Relaxed point defects in KNa13Hg7As14Ba14S14Ra7 (P3)

Each is one defect in a periodic cell, named by the atoms that it adds and removes. Nearby atoms may have rearranged, and its site needn't be the most stable one. Unless it was free, the lattice is the bulk crystal's, which may come from another functional.

One S vacancy (As14Ba14Hg7KNa13Ra7S13), relaxed in r2SCAN:
69
Lattice="6.4276 11.133 0 0 -22.266 0 -6.4276 -11.133 -15.8683" pbc="T T T"
Hg -3.656 -18.048 -15.854
Hg -0.017 -14.85 -15.857
Hg -5.431 -30.514 -15.848
K -0.001 -0.005 -14.775
Na -3.685 -25.474 -14.184
Na -4.633 -20.671 -14.169
Na -0.935 -17.464 -14.154
Na -5.496 -15.934 -14.181
Na -1.802 -12.723 -14.172
Na -2.727 -7.918 -14.171
As -2.857 -22.815 -13.38
As 0.95 -19.52 -13.357
As -3.671 -18.051 -13.364
As 0.002 -14.843 -13.364
As -4.52 -13.327 -13.378
As -0.945 -10.062 -13.377
As -1.814 -5.285 -13.388
Ba -3.705 -10.609 -11.552
Ba -4.578 -28.072 -11.503
Ba -1.819 -20.171 -11.549
Ba -2.746 -15.393 -11.502
Ba 0.9 -12.196 -11.506
Ba -0.001 -7.415 -11.51
Ba -0.907 -2.625 -11.55
S -0.91 -17.511 -9.778
S -1.854 -12.723 -9.77
S 1.838 -9.535 -9.778
S -2.754 -7.957 -9.779
S 0.905 -4.764 -9.754
S -0.004 -0.009 -9.769
S -3.652 -25.43 -9.746
Ra -2.799 -22.742 -7.971
Ra 0.912 -19.618 -7.954
Ra 0.005 -14.852 -7.95
Ra 2.762 -6.889 -7.954
Ra -1.853 -5.36 -7.974
Ra 1.894 -2.109 -7.969
Ra -0.927 -10.073 -7.949
S -1.83 -20.14 -6.087
S 1.829 -16.966 -6.102
S 0.899 -12.197 -6.107
S 0.009 -7.433 -6.106
S 3.685 -4.252 -6.102
S 2.749 0.543 -6.092
Ba -0.913 -17.5 -4.371
Ba 1.832 -9.561 -4.368
Ba 4.569 -1.588 -4.375
Ba 3.689 3.196 -4.368
Ba 0.039 -22.154 -4.323
Ba 2.644 -14.329 -4.346
Ba 0.997 -4.865 -4.336
As 0.92 -19.611 -2.463
As -0.001 -14.847 -2.49
As 3.666 -11.675 -2.507
As -0.925 -10.065 -2.501
As 2.754 -6.904 -2.482
As 1.833 -2.133 -2.505
As 4.604 5.839 -2.525
Na 5.506 8.47 -1.761
Na 1.864 -16.927 -1.708
Na 0.868 -12.19 -1.71
Na 4.574 -9.013 -1.672
Na -0.008 -7.429 -1.662
Na 3.7 -4.273 -1.708
Na 2.777 0.525 -1.675
Hg 3.437 -11.678 -0.016
Hg 2.015 -2.279 -0.014
Hg 5.499 1.063 -0.002
Hg 4.591 5.819 -0.021
